Relaxed structures: Sr2V3O8

In Sr2V3O8, every V atom was replaced by Nb, Ta or W. Each began in the structure of Sr2V3O8, and the atoms and the lattice relaxed within its symmetry.

Sr2V3O8 (C2/m), spin-polarized, relaxed in PBEsol (VASP):
{"group": "C2/m", "cell": {"a": 11.575, "b": 6.12, "c": 4.965, "beta": 109.94}, "sites": [["O", "4i", 0.0948, 0, 0.394], ["O", "4i", 0.1007, 0.5, 0.4768], ["O", "8j", 0.0961, 0.2148, 0.8851], ["Sr", "4i", 0.2236, 0.5, 0.1685], ["V", "2a", 0, 0, 0], ["V", "4h", 0, 0.2634, 0.5]]}

Sr2Nb3O8 (C2/m), relaxed in PBEsol (VASP):
{"group": "C2/m", "cell": {"a": 12.204, "b": 6.166, "c": 5.223, "beta": 111.33}, "sites": [["Nb", "2a", 0, 0, 0], ["Nb", "4h", 0, 0.2844, 0.5], ["O", "4i", 0.0919, 0, 0.4061], ["O", "4i", 0.1174, 0.5, 0.4601], ["O", "8j", 0.1006, 0.2211, 0.8952], ["Sr", "4i", 0.2316, 0.5, 0.1763]]}

Sr2Ta3O8 (C2/m), unstable to distortion according to a learned potential, relaxed in PBEsol (VASP):
{"group": "C2/m", "cell": {"a": 11.997, "b": 6.294, "c": 5.197, "beta": 109.45}, "sites": [["O", "4i", 0.0989, 0, 0.4096], ["O", "4i", 0.1018, 0.5, 0.4546], ["O", "8j", 0.1068, 0.2133, 0.8925], ["Sr", "4i", 0.2231, 0.5, 0.1671], ["Ta", "2a", 0, 0, 0], ["Ta", "4h", 0, 0.2569, 0.5]]}

Sr2W3O8 (C2/m), relaxed in PBEsol (VASP):
{"group": "C2/m", "cell": {"a": 12.243, "b": 5.867, "c": 4.924, "beta": 104.14}, "sites": [["O", "4i", 0.0872, 0.5, 0.4209], ["O", "4i", 0.1181, 0, 0.3957], ["O", "8j", 0.1033, 0.232, 0.889], ["Sr", "4i", 0.2281, 0.5, 0.1788], ["W", "2a", 0, 0, 0], ["W", "4h", 0, 0.2276, 0.5]]}

Sr2W3O8 (C2/m), held on the lattice of Sr2V3O8, relaxed in r2SCAN (VASP):
{"group": "C2/m", "cell": {"a": 11.711, "b": 6.287, "c": 4.939, "beta": 110.78}, "sites": [["O", "4i", 0.0924, 0, 0.4179], ["O", "4i", 0.137, 0.5, 0.5088], ["O", "8j", 0.1021, 0.2168, 0.9121], ["Sr", "4i", 0.2292, 0.5, 0.1547], ["W", "2a", 0, 0, 0], ["W", "4h", 0, 0.3023, 0.5]]}

Sr2W3O8 (C2/m), held on the lattice of Sr2V3O8, relaxed in PBEsol (VASP):
{"group": "C2/m", "cell": {"a": 11.575, "b": 6.12, "c": 4.964, "beta": 109.94}, "sites": [["O", "4i", 0.093, 0, 0.4176], ["O", "4i", 0.1354, 0.5, 0.4984], ["O", "8j", 0.1036, 0.22, 0.9071], ["Sr", "4i", 0.2305, 0.5, 0.1601], ["W", "2a", 0, 0, 0], ["W", "4h", 0, 0.2963, 0.5]]}
